Relaxed point defects in CuMg2AlTe4 (Pmn21)

Each is one defect in a periodic cell, named by the atoms that it adds and removes. Nearby atoms may have rearranged, and its site needn't be the most stable one. Unless it was free, the lattice is the bulk crystal's, which may come from another functional.

One Te vacancy (Al6Cu6Mg12Te23, charge +2), relaxed in r2SCAN+rVV10:
47
Lattice="0 7.6324 -7.2325 8.7362 0 -7.2325 -8.7362 -7.6324 -7.2325" pbc="T T T"
Al -0.013 -1.366 -18.153
Te -2.227 -2.5 -17.329
Te -0.159 1.024 -17.105
Mg 2.063 2.525 -16.843
Mg 2.138 -1.468 -14.773
Cu -0.617 -6.76 -14.686
Al -3.702 0.964 -14.673
Mg -2.211 -2.578 -14.568
Cu 0.062 1.076 -14.522
Al 4.556 1.283 -14.458
Mg 6.595 5.197 -14.532
Te 2.22 2.436 -13.779
Te -2.242 -5.169 -13.658
Te -1.984 2.513 -13.615
Te -4.369 -1.159 -13.44
Te -0.126 -1.233 -13.383
Mg -2.216 -5.088 -10.91
Cu -4.354 -1.253 -10.863
Mg 2.123 2.492 -10.923
Mg 6.518 2.47 -10.901
Cu 4.386 6.401 -10.901
Mg -6.622 -5.132 -10.8
Al -0.016 -1.269 -10.758
Cu 4.392 -1.183 -10.799
Mg -2.174 2.506 -10.807
Te -6.513 -2.465 -10.066
Te 2.232 -2.428 -10.061
Te 2.228 5.157 -10.144
Te -2.232 -2.471 -10.034
Te -4.378 -6.48 -9.888
Te -4.353 1.121 -9.856
Te 4.31 1.202 -9.865
Te -0.001 1.149 -9.799
Mg 2.238 5.068 -7.383
Mg -2.205 -2.478 -7.283
Mg 2.218 -2.413 -7.256
Cu 0.043 1.246 -7.213
Al 4.293 1.278 -7.242
Te -2.065 2.549 -6.438
Te 2.145 2.488 -6.356
Te -0.015 -1.155 -6.281
Te 0.114 6.437 -6.285
Te -4.311 -1.1 -6.151
Te 4.409 -1.122 -6.233
Al -0.009 -1.305 -3.67
Te -2.219 -2.46 -2.842
Te -0.042 1.103 -2.638

One Te vacancy (Al6Cu6Mg12Te23, charge -2), loosely relaxed in r2SCAN+rVV10:
47
Lattice="0 7.6324 -7.2325 8.7362 0 -7.2325 -8.7362 -7.6324 -7.2325" pbc="T T T"
Te 0.062 -0.91 -20.71
Al 0.034 -1.245 -18.067
Te -2.223 -2.417 -17.294
Te 0.154 1.229 -17.223
Al 4.367 1.141 -14.562
Cu 0.17 1.249 -14.618
Mg -2.199 -2.461 -14.454
Mg 1.622 -3.395 -14.418
Mg 6.605 5.206 -14.435
Cu 0.39 -5.751 -14.158
Al -4.536 1.523 -13.9
Te -1.962 2.423 -13.651
Te 2.255 2.475 -13.661
Te -2.233 -5.125 -13.598
Te 0.068 -1.145 -13.567
Te -4.353 -1.164 -13.387
Mg 2.098 -5.35 -11.975
Cu 4.297 -1.289 -10.959
Al 0.047 -1.322 -10.933
Mg -2.161 2.48 -10.881
Mg 2.185 2.513 -10.877
Mg -6.5 -5.134 -10.84
Mg -2.232 -5.147 -10.76
Cu -4.367 -1.213 -10.788
Mg 6.605 2.5 -10.846
Cu 4.336 6.568 -10.774
Te 2.193 -2.697 -10.237
Te -2.166 -2.436 -10.003
Te -4.471 1.261 -9.968
Te -2.206 5.193 -10.025
Te 2.216 5.188 -10.005
Te -6.55 -2.494 -9.928
Te 4.373 1.13 -9.877
Te 0.034 1.094 -9.847
Te -4.404 -6.375 -9.546
Mg 2.218 -2.542 -7.408
Mg -2.199 -2.539 -7.177
Cu -0.025 1.199 -7.242
Al 4.337 1.313 -7.228
Mg 2.193 5.184 -7.185
Te -2.173 2.449 -6.435
Te 2.097 2.481 -6.415
Te -4.525 -1.311 -6.332
Te 0.043 -1.182 -6.226
Te 4.334 -1.115 -6.192
Al 0.008 -1.215 -3.567
Te 0.051 1.196 -2.45

One Te vacancy (Al6Cu6Mg12Te23, charge +1, atomic moments summing to 0.4 μB), relaxed in r2SCAN+rVV10:
47
Lattice="0 7.6324 -7.2325 8.7362 0 -7.2325 -8.7362 -7.6324 -7.2325" pbc="T T T"
Al 0.004 -1.376 -18.169
Te -2.223 -2.491 -17.338
Te -0.119 1.017 -17.117
Mg 2.106 2.515 -16.892
Mg 2.153 -1.284 -14.855
Cu -0.628 -6.732 -14.685
Mg -2.231 -2.508 -14.575
Cu 0.142 1.031 -14.533
Al 4.609 1.27 -14.48
Mg 6.599 5.197 -14.537
Al -4.357 1.358 -14.364
Te 2.272 2.427 -13.791
Te -1.974 2.394 -13.692
Te -2.233 -5.132 -13.634
Te -4.346 -1.142 -13.461
Te -0.078 -1.28 -13.386
Mg -2.263 -5.127 -10.852
Cu -4.389 -1.307 -10.901
Mg -2.16 2.498 -10.93
Mg 2.132 2.476 -10.926
Mg 6.541 2.484 -10.898
Cu 4.367 6.419 -10.874
Mg -6.537 -5.201 -10.81
Al -0.026 -1.288 -10.771
Cu 4.399 -1.179 -10.824
Te -6.535 -2.511 -10.052
Te 2.241 -2.425 -10.054
Te 2.22 5.134 -10.127
Te -2.224 5.151 -10.081
Te -2.234 -2.482 -10.022
Te -4.321 1.093 -9.877
Te 4.336 1.203 -9.863
Te -4.373 -6.502 -9.791
Te -0.008 1.14 -9.821
Mg 2.236 -2.409 -7.253
Mg 2.294 5.088 -7.337
Mg -2.181 -2.593 -7.247
Cu 0.058 1.216 -7.238
Al 4.323 1.294 -7.232
Te -2.029 2.545 -6.44
Te 2.147 2.475 -6.377
Te -0.013 -1.175 -6.281
Te 0.118 6.446 -6.306
Te -4.287 -1.111 -6.177
Te 4.421 -1.113 -6.219
Al -0.009 -1.318 -3.662
Te -0.033 1.097 -2.643

One Te vacancy (Al6Cu6Mg12Te23, charge -1, atomic moments summing to 0.4 μB), loosely relaxed in r2SCAN+rVV10:
47
Lattice="0 7.6324 -7.2325 8.7362 0 -7.2325 -8.7362 -7.6324 -7.2325" pbc="T T T"
Te 0.071 -0.933 -20.679
Mg 2.063 2.318 -18.961
Al 0.025 -1.265 -18.037
Te -2.227 -2.434 -17.281
Te 0.098 1.203 -17.159
Cu 0.083 1.238 -14.556
Al 4.311 1.18 -14.554
Mg 1.814 -3.316 -14.364
Mg -2.23 -2.429 -14.447
Mg 6.612 5.195 -14.444
Al -4.583 1.485 -14.167
Cu 0.487 -5.87 -14.134
Te -2.089 2.446 -13.666
Te 2.189 2.481 -13.655
Te -2.14 -5.115 -13.608
Te 0.073 -1.19 -13.558
Te -4.4 -1.093 -13.382
Cu 4.318 -1.293 -10.965
Mg -6.533 -5.122 -10.885
Al 0.036 -1.318 -10.927
Mg -2.162 2.488 -10.88
Mg 2.195 2.504 -10.863
Mg -2.213 -5.117 -10.781
Cu -4.379 -1.215 -10.784
Mg 6.613 2.494 -10.848
Cu 4.34 6.504 -10.814
Te 2.197 -2.676 -10.225
Te -2.182 -2.424 -10.006
Te -4.477 1.255 -9.977
Te -2.193 5.195 -10.031
Te 2.226 5.177 -10.004
Te -6.544 -2.508 -9.913
Te 0.027 1.095 -9.855
Te 4.394 1.12 -9.887
Te -4.408 -6.405 -9.666
Mg 2.211 -2.526 -7.387
Mg -2.206 -2.495 -7.184
Cu -0.016 1.211 -7.25
Al 4.408 1.306 -7.247
Mg 2.188 5.175 -7.196
Te -2.193 2.438 -6.445
Te 2.152 2.474 -6.447
Te -4.54 -1.285 -6.336
Te 0.039 -1.163 -6.212
Te 4.356 -1.114 -6.21
Al 0.027 -1.22 -3.555
Te 0.069 1.196 -2.426

One Mg vacancy (Al6Cu6Mg11Te24, charge -2), relaxed in r2SCAN+rVV10:
47
Lattice="0 7.6324 -7.2325 8.7362 0 -7.2325 -8.7362 -7.6324 -7.2325" pbc="T T T"
Al -0.005 -1.182 -18.023
Te -2.208 -2.465 -17.257
Te 0.193 1.215 -17.151
Cu -0.004 1.196 -14.591
Al 4.354 1.244 -14.58
Mg -2.174 -2.502 -14.45
Al -4.429 1.319 -14.473
Mg 6.54 5.105 -14.501
Cu 0.104 -6.389 -14.441
Mg 2.198 -2.617 -14.449
Te -2.15 2.434 -13.674
Te -2.125 -5.184 -13.637
Te 2.164 2.457 -13.649
Te 0.026 -1.161 -13.477
Te -4.354 -1.121 -13.443
Mg -2.307 2.433 -10.86
Mg 2.154 2.506 -10.88
Mg 6.561 2.502 -10.868
Cu 4.372 6.411 -10.863
Mg -6.544 -5.102 -10.826
Mg -2.04 -5.141 -10.798
Al 0.074 -1.292 -10.823
Cu 4.256 -1.253 -10.827
Cu -4.358 -1.1 -10.811
Te 2.175 -2.615 -10.123
Te -2.21 -2.424 -10.052
Te -6.523 -2.442 -10.032
Te 2.209 5.179 -10.021
Te -4.324 -6.446 -9.885
Te -0.035 1.165 -9.85
Te -4.583 1.307 -9.91
Te 4.357 1.171 -9.845
Mg 2.187 -2.541 -7.387
Mg -2.218 -2.53 -7.258
Cu -0.005 1.21 -7.251
Al 4.39 1.282 -7.212
Mg 2.2 5.144 -7.21
Te -2.176 2.439 -6.428
Te 2.155 2.455 -6.407
Te -6.539 -5.194 -6.272
Te 0.008 -1.196 -6.26
Te 4.345 -1.157 -6.235
Te -4.376 -1.136 -6.218
Te -0.025 6.449 -6.226
Al -0.018 -1.293 -3.628
Te -2.238 -2.469 -2.835
Te 0.007 1.124 -2.596

One Mg vacancy (Al6Cu6Mg11Te24, charge -1, atomic moments summing to 0.7 μB), relaxed in r2SCAN+rVV10:
47
Lattice="0 7.6324 -7.2325 8.7362 0 -7.2325 -8.7362 -7.6324 -7.2325" pbc="T T T"
Al 0.042 -1.208 -18.051
Te -2.185 -2.449 -17.274
Te 0.154 1.206 -17.097
Al 4.337 1.237 -14.577
Cu 0.111 -6.385 -14.453
Mg -2.185 -2.5 -14.468
Cu 0.023 1.215 -14.548
Al -4.437 1.309 -14.477
Mg 6.536 5.105 -14.502
Mg 2.19 -2.637 -14.444
Te -2.125 -5.183 -13.656
Te -2.156 2.437 -13.68
Te 2.16 2.467 -13.624
Te 0.025 -1.165 -13.489
Te -4.351 -1.122 -13.435
Mg -2.317 2.422 -10.869
Mg 2.144 2.507 -10.851
Mg 6.564 2.499 -10.877
Cu 4.379 6.409 -10.865
Mg -6.53 -5.115 -10.842
Mg -2.058 -5.111 -10.834
Al 0.064 -1.286 -10.834
Cu 4.28 -1.254 -10.841
Cu -4.354 -1.082 -10.806
Te 2.189 -2.591 -10.12
Te -2.212 -2.415 -10.056
Te -2.231 5.153 -10.067
Te -6.489 -2.448 -10.023
Te 2.223 5.182 -10.021
Te -4.309 -6.453 -9.886
Te -4.631 1.314 -9.914
Te -0.051 1.154 -9.843
Te 4.357 1.158 -9.845
Mg 2.174 -2.525 -7.367
Mg -2.214 -2.524 -7.26
Cu -0.011 1.212 -7.248
Al 4.381 1.277 -7.209
Mg 2.208 5.143 -7.216
Te -2.19 2.432 -6.44
Te 2.148 2.456 -6.415
Te -0.001 -1.186 -6.253
Te -6.543 -5.211 -6.239
Te 4.346 -1.16 -6.233
Te -4.384 -1.149 -6.224
Te -0.016 6.459 -6.237
Al -0.008 -1.293 -3.624
Te 0.013 1.131 -2.598

One Al vacancy (Al5Cu6Mg12Te24, charge -3), relaxed in r2SCAN+rVV10:
47
Lattice="0 7.6324 -7.2325 8.7362 0 -7.2325 -8.7362 -7.6324 -7.2325" pbc="T T T"
Al -0.014 -1.242 -18.072
Mg 2.229 2.655 -18.03
Te -2.224 -2.458 -17.286
Te 0 1.185 -17.127
Cu 0.018 -6.406 -14.465
Mg -2.05 -2.44 -14.469
Mg 2.087 -2.421 -14.457
Cu -0.007 1.075 -14.517
Al 4.33 1.245 -14.475
Mg 6.517 5.111 -14.507
Al -4.349 1.278 -14.427
Te -2.158 -5.162 -13.655
Te 2.132 2.448 -13.653
Te -2.136 2.441 -13.626
Te -4.344 -1.157 -13.449
Te 0.002 -1.187 -13.351
Mg 6.543 2.505 -10.864
Cu 4.358 6.411 -10.87
Mg -6.538 -5.104 -10.836
Mg -2.21 -4.992 -10.807
Cu -4.331 -1.298 -10.818
Cu 4.321 -1.262 -10.817
Mg 2.017 2.448 -10.825
Mg -2.065 2.451 -10.782
Te -2.169 -2.428 -10.067
Te 2.157 -2.399 -10.076
Te -6.553 -2.442 -10.044
Te 2.223 5.162 -10.049
Te -0.008 1.029 -9.851
Te -4.371 1.15 -9.868
Te 4.346 1.198 -9.865
Te -4.36 -6.48 -9.84
Mg -2.24 -2.551 -7.384
Mg 2.194 -2.551 -7.401
Cu -0.012 1.257 -7.326
Mg 2.221 5.124 -7.251
Al 4.381 1.287 -7.244
Te -6.561 -5.152 -6.417
Te -2.184 2.455 -6.414
Te 2.162 2.461 -6.396
Te -0.013 -1.185 -6.274
Te -0.01 6.442 -6.258
Te -4.355 -1.155 -6.205
Te 4.344 -1.139 -6.23
Al 0.002 -1.304 -3.664
Te -2.208 -2.447 -2.823
Te 0.006 1.129 -2.615

One Al vacancy (Al5Cu6Mg12Te24, charge -2, atomic moments summing to 0.7 μB), relaxed in r2SCAN+rVV10:
47
Lattice="0 7.6324 -7.2325 8.7362 0 -7.2325 -8.7362 -7.6324 -7.2325" pbc="T T T"
Al 0 -1.247 -18.092
Mg 2.227 2.665 -18.041
Te -2.212 -2.45 -17.299
Te 0.02 1.17 -17.105
Cu 0.014 -6.4 -14.463
Mg -2.063 -2.425 -14.491
Mg 2.077 -2.428 -14.45
Cu -0.017 1.077 -14.502
Al 4.327 1.242 -14.471
Mg 6.519 5.111 -14.503
Al -4.361 1.292 -14.439
Te -2.157 -5.147 -13.663
Te 2.118 2.44 -13.657
Te -2.138 2.458 -13.648
Te -4.351 -1.143 -13.46
Te -0.011 -1.187 -13.316
Mg 6.548 2.502 -10.867
Cu 4.355 6.418 -10.863
Mg -6.544 -5.119 -10.848
Mg -2.155 -4.997 -10.838
Cu -4.34 -1.277 -10.828
Cu 4.314 -1.284 -10.812
Mg -2.095 2.445 -10.809
Mg 2.049 2.407 -10.84
Te -2.18 -2.383 -10.068
Te 2.131 -2.384 -10.072
Te 2.229 5.134 -10.055
Te -2.207 5.164 -10.055
Te -6.534 -2.447 -10.041
Te -4.334 -6.454 -9.854
Te -4.384 1.16 -9.867
Te 4.359 1.174 -9.861
Te -0.033 1.013 -9.825
Mg 2.204 -2.54 -7.393
Mg -2.22 -2.51 -7.347
Cu -0.011 1.23 -7.311
Mg 2.216 5.123 -7.258
Al 4.381 1.282 -7.24
Te -6.572 -5.149 -6.413
Te -2.187 2.448 -6.422
Te 2.152 2.453 -6.411
Te -0.007 6.45 -6.267
Te -4.371 -1.16 -6.2
Te 0.005 -1.188 -6.249
Te 4.348 -1.14 -6.222
Al 0.006 -1.31 -3.638
Te 0.007 1.125 -2.609

One interstitial Te atom (Al6Cu6Mg12Te25, charge -2), loosely relaxed in r2SCAN+rVV10:
49
Lattice="0 7.6324 -7.2325 8.7362 0 -7.2325 -8.7362 -7.6324 -7.2325" pbc="T T T"
Mg 2.26 2.544 -18.459
Al 0.052 -1.327 -18.075
Te -2.208 -2.414 -17.209
Te 0.191 1.102 -17.196
Cu 0.5 0.88 -14.652
Cu -0.479 -6.721 -14.606
Mg 6.439 5.24 -14.563
Al 4.452 1.552 -14.534
Mg -2.156 -2.452 -14.402
Mg 2.375 -2.807 -14.345
Al -4.343 1.492 -14.274
Te -1.559 2.075 -13.915
Te 2.214 2.587 -13.686
Te -2.28 -5.156 -13.61
Te 4.391 -0.764 -13.541
Te 0.192 -1.371 -13.447
Te -4.332 -1.054 -13.397
Mg -2.199 2.514 -11.203
Cu 4.356 -1.142 -10.963
Mg 2.134 2.532 -10.905
Mg 6.468 2.58 -10.914
Mg -2.102 -5.158 -10.779
Mg -6.578 -5.142 -10.762
Al 0.02 -1.268 -10.814
Cu -4.339 -1.217 -10.79
Cu 4.373 6.496 -10.786
Te 2.194 5.215 -10.051
Te -6.481 -2.487 -9.959
Te -2.185 -2.476 -9.969
Te 2.224 -2.436 -10.011
Te -4.335 1.222 -9.886
Te -0.059 1.189 -9.883
Te 4.318 1.23 -9.824
Te -4.341 -6.386 -9.741
Mg 2.105 -2.409 -7.254
Cu -0.029 1.257 -7.288
Al 4.262 1.342 -7.192
Mg 2.261 5.179 -7.241
Mg -2.298 -2.751 -7.103
Te -7.109 -5.568 -6.706
Te -2.079 2.643 -6.451
Te 2.069 2.507 -6.366
Te -0.134 -1.14 -6.304
Te 4.301 -1.07 -6.17
Te -0.053 6.273 -6.232
Te -4.346 -3.954 -5.571
Al -0.047 -1.268 -3.688
Te -2.218 -2.447 -2.848
Te -0.135 1.125 -2.698

One interstitial Te atom (Al6Cu6Mg12Te25, charge -1, atomic moments summing to 0.6 μB), loosely relaxed in r2SCAN+rVV10:
49
Lattice="0 7.6324 -7.2325 8.7362 0 -7.2325 -8.7362 -7.6324 -7.2325" pbc="T T T"
Mg 2.231 2.505 -18.371
Al 0.027 -1.316 -18.069
Te -2.224 -2.42 -17.232
Te 0.137 1.107 -17.145
Cu -0.532 -6.657 -14.591
Cu 0.526 0.94 -14.612
Mg 6.471 5.226 -14.578
Al 4.489 1.521 -14.512
Mg 2.356 -2.691 -14.396
Mg -2.173 -2.448 -14.439
Al -4.368 1.377 -14.356
Te -1.56 2.141 -13.85
Te 2.265 2.592 -13.669
Te -2.325 -5.119 -13.591
Te 0.143 -1.314 -13.455
Te 4.423 -0.811 -13.518
Te -4.35 -1.082 -13.391
Mg -2.172 2.475 -11.118
Cu 4.362 -1.145 -10.938
Mg 2.145 2.533 -10.887
Mg 6.48 2.568 -10.907
Mg -6.596 -5.134 -10.773
Mg -2.125 -5.139 -10.776
Al 0.03 -1.274 -10.815
Cu -4.339 -1.207 -10.788
Cu 4.359 6.479 -10.817
Te 2.245 -2.461 -10.054
Te -6.491 -2.472 -9.985
Te -2.186 -2.465 -9.984
Te 2.194 5.212 -10.046
Te -4.338 1.217 -9.87
Te -0.025 1.165 -9.856
Te -4.361 -6.406 -9.774
Te 4.327 1.219 -9.827
Mg 2.145 -2.415 -7.284
Cu -0.009 1.245 -7.272
Al 4.251 1.33 -7.201
Mg 2.238 5.162 -7.248
Mg -2.259 -2.684 -7.148
Te -7.148 -5.487 -6.641
Te 2.071 2.504 -6.363
Te -2.05 2.63 -6.447
Te -0.084 -1.145 -6.295
Te 4.329 -1.08 -6.191
Te -0.037 6.35 -6.236
Te -4.368 -4.097 -5.725
Al -0.042 -1.284 -3.679
Te -2.233 -2.471 -2.878
Te -0.123 1.117 -2.667

One interstitial Mg atom (Al6Cu6Mg13Te24, charge +1, atomic moments summing to 0.3 μB), loosely relaxed in r2SCAN+rVV10:
49
Lattice="0 7.6324 -7.2325 8.7362 0 -7.2325 -8.7362 -7.6324 -7.2325" pbc="T T T"
Al -0.027 -1.266 -18.078
Mg 2.158 2.465 -18.107
Te -2.249 -2.453 -17.312
Te 0.012 1.124 -17.002
Cu 0.012 -6.416 -14.491
Mg -2.269 -2.566 -14.546
Mg 2.201 -2.6 -14.547
Al -4.355 1.25 -14.473
Al 4.431 1.302 -14.5
Mg 6.561 5.129 -14.487
Cu 0.04 1.135 -14.404
Te -2.131 -5.184 -13.66
Te -2.124 2.387 -13.635
Te 2.179 2.445 -13.596
Te -0.021 -1.284 -13.455
Te -4.349 -1.146 -13.429
Mg 2.232 -0.021 -11.965
Mg -2.147 -5.168 -10.874
Mg -6.579 -5.128 -10.904
Cu -4.421 -1.206 -10.852
Cu 4.391 -1.225 -10.88
Mg -2.171 2.517 -10.86
Mg 6.549 2.535 -10.927
Cu 4.384 6.482 -10.885
Al -0.121 -1.369 -10.789
Mg 2.161 2.744 -10.739
Te -6.549 -2.46 -10.074
Te -2.321 -2.518 -10.014
Te 2.192 -2.476 -10.035
Te -2.207 5.18 -10.045
Te 2.213 5.35 -9.985
Te -4.372 -6.421 -9.863
Te 0.021 1.117 -9.879
Te -4.36 1.177 -9.872
Te 4.337 1.203 -9.892
Cu 0.045 1.184 -7.288
Mg -2.111 -2.623 -7.249
Mg 2.211 -2.484 -7.237
Al 4.391 1.271 -7.23
Mg 2.192 5.143 -7.196
Te -2.096 2.455 -6.47
Te 2.161 2.451 -6.463
Te -6.569 -5.21 -6.418
Te -4.323 -1.174 -6.282
Te -0.001 -1.18 -6.248
Te 4.382 -1.144 -6.231
Te -0.008 6.482 -6.234
Al -0.027 -1.209 -3.618
Te -0.037 1.196 -2.611

Te in place of one Cu atom (Al6Cu5Mg12Te25, charge +3), loosely relaxed in r2SCAN+rVV10:
48
Lattice="0 7.6324 -7.2325 8.7362 0 -7.2325 -8.7362 -7.6324 -7.2325" pbc="T T T"
Al 0.004 -1.282 -17.983
Mg 2.235 2.552 -17.937
Te -2.231 -2.419 -17.27
Te 0.023 1.15 -17.115
Mg 6.375 5.036 -14.598
Mg -2.216 -2.326 -14.512
Mg 2.221 -2.291 -14.519
Al -4.201 1.216 -14.493
Cu 0.063 1.184 -14.504
Al 4.393 1.277 -14.462
Te 0.007 -6.385 -14.445
Te -2.067 2.445 -13.675
Te 2.171 2.454 -13.687
Te -2.511 -4.986 -13.567
Te -0.009 -1.165 -13.448
Te -4.426 -1.122 -13.391
Mg -6.422 -5.043 -10.863
Cu 4.352 -1.213 -10.874
Mg -2.146 2.469 -10.883
Mg 2.142 2.456 -10.917
Mg 6.409 2.601 -10.891
Cu 4.358 6.404 -10.873
Al 0.002 -1.263 -10.82
Cu -4.349 -1.194 -10.813
Mg -2.185 -5.094 -10.725
Te 2.247 5.13 -10.084
Te -6.499 -2.426 -10.041
Te -2.218 -2.436 -10.046
Te 2.227 -2.42 -10.039
Te -4.363 -6.51 -9.851
Te 4.346 1.151 -9.876
Te 0.006 1.137 -9.803
Te -4.323 1.168 -9.843
Mg -2.195 -2.517 -7.269
Mg 2.204 -2.525 -7.26
Al 4.196 1.186 -7.296
Mg 2.328 5.016 -7.342
Cu -0.051 1.181 -7.24
Te 2.083 2.413 -6.388
Te -2.133 2.464 -6.408
Te -6.251 -4.975 -6.33
Te 0.007 -1.19 -6.251
Te -4.312 -1.115 -6.196
Te 4.371 -1.145 -6.201
Te -0.022 6.157 -6.221
Al -0.002 -1.474 -3.668
Te -2.254 -2.483 -2.865
Te -0.004 1.125 -2.887

Te in place of one Cu atom (Al6Cu5Mg12Te25, charge +1), loosely relaxed in r2SCAN+rVV10:
48
Lattice="0 7.6324 -7.2325 8.7362 0 -7.2325 -8.7362 -7.6324 -7.2325" pbc="T T T"
Al 0.004 -1.393 -18.129
Mg 2.164 2.474 -17.931
Te -2.247 -2.457 -17.267
Te 0.013 1.024 -17.069
Te 0.007 -5.431 -14.815
Mg -2.217 -2.423 -14.517
Mg 2.212 -2.351 -14.519
Cu 0.056 1.137 -14.481
Al -4.233 1.215 -14.468
Al 4.384 1.273 -14.466
Mg 6.59 5.111 -14.479
Te -2.058 2.408 -13.653
Te 2.159 2.414 -13.648
Te -2.589 -4.981 -13.493
Te -0.021 -1.214 -13.422
Te -4.4 -1.139 -13.431
Mg 6.421 2.59 -10.95
Mg -6.41 -5.045 -10.95
Cu 4.348 -1.267 -10.862
Cu -4.341 -1.23 -10.857
Mg -2.155 2.471 -10.855
Mg 2.159 2.456 -10.863
Cu 4.351 6.388 -10.874
Al -0.002 -1.308 -10.8
Mg -2.142 -5.169 -10.702
Te -6.48 -2.459 -10.036
Te -2.218 -2.486 -10.019
Te 2.214 -2.479 -10.007
Te -2.238 5.142 -10.033
Te 2.233 5.13 -10.033
Te -4.34 1.14 -9.851
Te 4.372 1.115 -9.881
Te -4.377 -6.514 -9.837
Te 0.004 1.103 -9.797
Al 4.222 1.153 -7.286
Mg -2.219 -2.556 -7.237
Mg 2.203 -2.567 -7.228
Cu -0.056 1.143 -7.209
Mg 2.18 5.079 -7.243
Te 2.089 2.403 -6.464
Te -2.164 2.462 -6.462
Te -6.163 -4.909 -6.252
Te -0.007 -1.243 -6.242
Te 4.377 -1.2 -6.214
Te -4.33 -1.112 -6.197
Te 0.022 6.377 -6.225
Al -0.003 -1.44 -3.631
Te 0.006 1.171 -3.02

Te in place of one Mg atom (Al6Cu6Mg11Te25, charge +2), relaxed in r2SCAN+rVV10:
48
Lattice="0 7.6324 -7.2325 8.7362 0 -7.2325 -8.7362 -7.6324 -7.2325" pbc="T T T"
Al 0.002 -1.387 -18.134
Te 2.169 2.519 -18.062
Te -2.236 -2.445 -17.285
Te -0.162 1.012 -16.972
Cu -0.032 -6.446 -14.512
Mg -2.198 -2.54 -14.507
Mg 2.21 -2.449 -14.499
Al -4.289 1.214 -14.481
Mg 6.54 5.129 -14.469
Cu 0.002 1.185 -14.42
Al 4.372 1.277 -14.355
Te -2.156 -5.185 -13.678
Te -2.139 2.466 -13.661
Te 2.13 2.458 -13.682
Te -4.36 -1.172 -13.456
Te -0.01 -1.206 -13.478
Mg -6.555 -5.163 -10.885
Mg -2.224 -5.07 -10.924
Cu -4.372 -1.313 -10.889
Al -0.046 -1.197 -10.868
Cu 4.45 -1.148 -10.861
Mg 2.153 2.531 -10.874
Mg 6.549 2.51 -10.862
Mg -2.147 2.558 -10.889
Cu 4.346 6.416 -10.858
Te -6.519 -2.499 -10.042
Te -2.191 -2.443 -10.028
Te 2.279 -2.219 -9.981
Te -2.211 5.182 -10.021
Te 2.219 5.18 -10.049
Te -4.341 -6.471 -9.854
Te 4.342 1.199 -9.851
Te -4.266 1.002 -9.81
Te -0.017 1.184 -9.804
Mg 2.201 5.096 -7.274
Mg -2.163 -2.499 -7.239
Cu 0.003 1.225 -7.215
Al 4.349 1.273 -7.224
Mg 2.205 -2.478 -7.148
Te -6.602 -5.215 -6.639
Te -2.15 2.467 -6.423
Te 2.148 2.456 -6.42
Te 0.021 6.454 -6.263
Te -4.348 -1.158 -6.201
Te -0.008 -1.15 -6.226
Te 4.392 -1.121 -6.199
Al 0.005 -1.28 -3.608
Te -0.004 1.144 -2.609

Te in place of one Mg atom (Al6Cu6Mg11Te25, charge +1, atomic moments summing to 0.6 μB), relaxed in r2SCAN+rVV10:
48
Lattice="0 7.6324 -7.2325 8.7362 0 -7.2325 -8.7362 -7.6324 -7.2325" pbc="T T T"
Al 0.023 -1.402 -18.114
Te -2.21 -2.487 -17.261
Te -0.16 0.942 -16.919
Cu -0.024 -6.464 -14.522
Mg -2.168 -2.562 -14.477
Mg 2.234 -2.46 -14.522
Al -4.247 1.187 -14.496
Al 4.385 1.262 -14.471
Mg 6.558 5.116 -14.482
Cu 0.038 1.136 -14.363
Te 2.161 2.433 -13.662
Te -2.127 -5.208 -13.642
Te -2.113 2.437 -13.639
Te 0.022 -1.255 -13.417
Te -4.334 -1.189 -13.443
Te 1.633 -4.781 -11.095
Mg -6.557 -5.184 -10.867
Mg -2.149 -5.107 -10.87
Cu 4.498 -1.089 -10.868
Mg -2.27 2.528 -10.859
Mg 2.131 2.526 -10.866
Mg 6.555 2.499 -10.89
Cu 4.387 6.399 -10.855
Cu -4.341 -1.226 -10.846
Al -0.002 -1.191 -10.793
Te -6.485 -2.515 -10.063
Te -2.182 -2.447 -10.015
Te -2.204 5.181 -10.032
Te 2.231 5.182 -10.047
Te -4.33 -6.481 -9.875
Te 2.33 -2.146 -9.916
Te -4.444 1.128 -9.868
Te -0.068 1.22 -9.809
Te 4.352 1.248 -9.833
Mg 2.22 5.09 -7.265
Mg -2.168 -2.53 -7.231
Cu 0.009 1.22 -7.222
Al 4.375 1.27 -7.206
Mg 2.221 -2.516 -7.127
Te -6.55 -5.227 -6.714
Te 2.16 2.443 -6.412
Te -2.151 2.457 -6.438
Te 0.031 6.438 -6.253
Te 0.004 -1.168 -6.238
Te -4.335 -1.146 -6.206
Te 4.41 -1.137 -6.198
Al 0.011 -1.296 -3.621
Te -0.018 1.12 -2.626

Cu in place of one Te atom (Al6Cu7Mg12Te23, charge +3), loosely relaxed in r2SCAN+rVV10:
48
Lattice="0 7.6324 -7.2325 8.7362 0 -7.2325 -8.7362 -7.6324 -7.2325" pbc="T T T"
Al 0.002 -1.222 -18.123
Te -2.229 -2.339 -17.271
Te -0.243 1.129 -17.018
Mg 2.018 2.601 -16.87
Cu -0.276 -6.767 -14.864
Mg 2.158 -1.172 -14.759
Mg -2.107 -2.648 -14.514
Al -3.608 0.948 -14.523
Mg 6.649 5.285 -14.493
Cu 0.095 1.096 -14.434
Al 4.6 1.344 -14.436
Te -2.054 -5.284 -13.698
Te 2.255 2.476 -13.726
Te -8.51 -1.145 -13.508
Te -1.93 2.56 -13.529
Te -4.253 -1.217 -13.368
Te -0.09 -1.227 -13.327
Mg -2.329 -5.11 -10.955
Mg 6.24 2.75 -10.992
Mg 2.017 2.412 -10.897
Mg -6.67 -4.947 -10.806
Cu -4.348 -1.215 -10.791
Cu 4.385 -1.1 -10.8
Cu 4.342 6.492 -10.83
Al -0.047 -1.271 -10.713
Mg -2.217 2.574 -10.737
Te 2.194 5.17 -10.085
Te -2.261 -2.51 -10.018
Te 2.243 -2.358 -10.031
Te -6.541 -2.34 -9.993
Te -4.403 1.174 -9.828
Te 4.277 1.271 -9.832
Te -4.551 -6.428 -9.676
Te -0.087 1.144 -9.725
Mg -2.208 -2.463 -7.273
Mg 2.341 5.053 -7.295
Mg 2.271 -2.378 -7.238
Cu 0.107 1.26 -7.151
Al 4.391 1.293 -7.21
Te -2.001 2.62 -6.453
Te 0.014 -1.153 -6.287
Te 2.234 2.485 -6.322
Te 4.444 -1.091 -6.162
Te -4.267 -1.031 -6.132
Al -0.065 -1.254 -3.694
Te -2.243 -2.374 -2.793
Te -0.217 1.285 -2.848
Cu 1.797 -0.016 -2.042
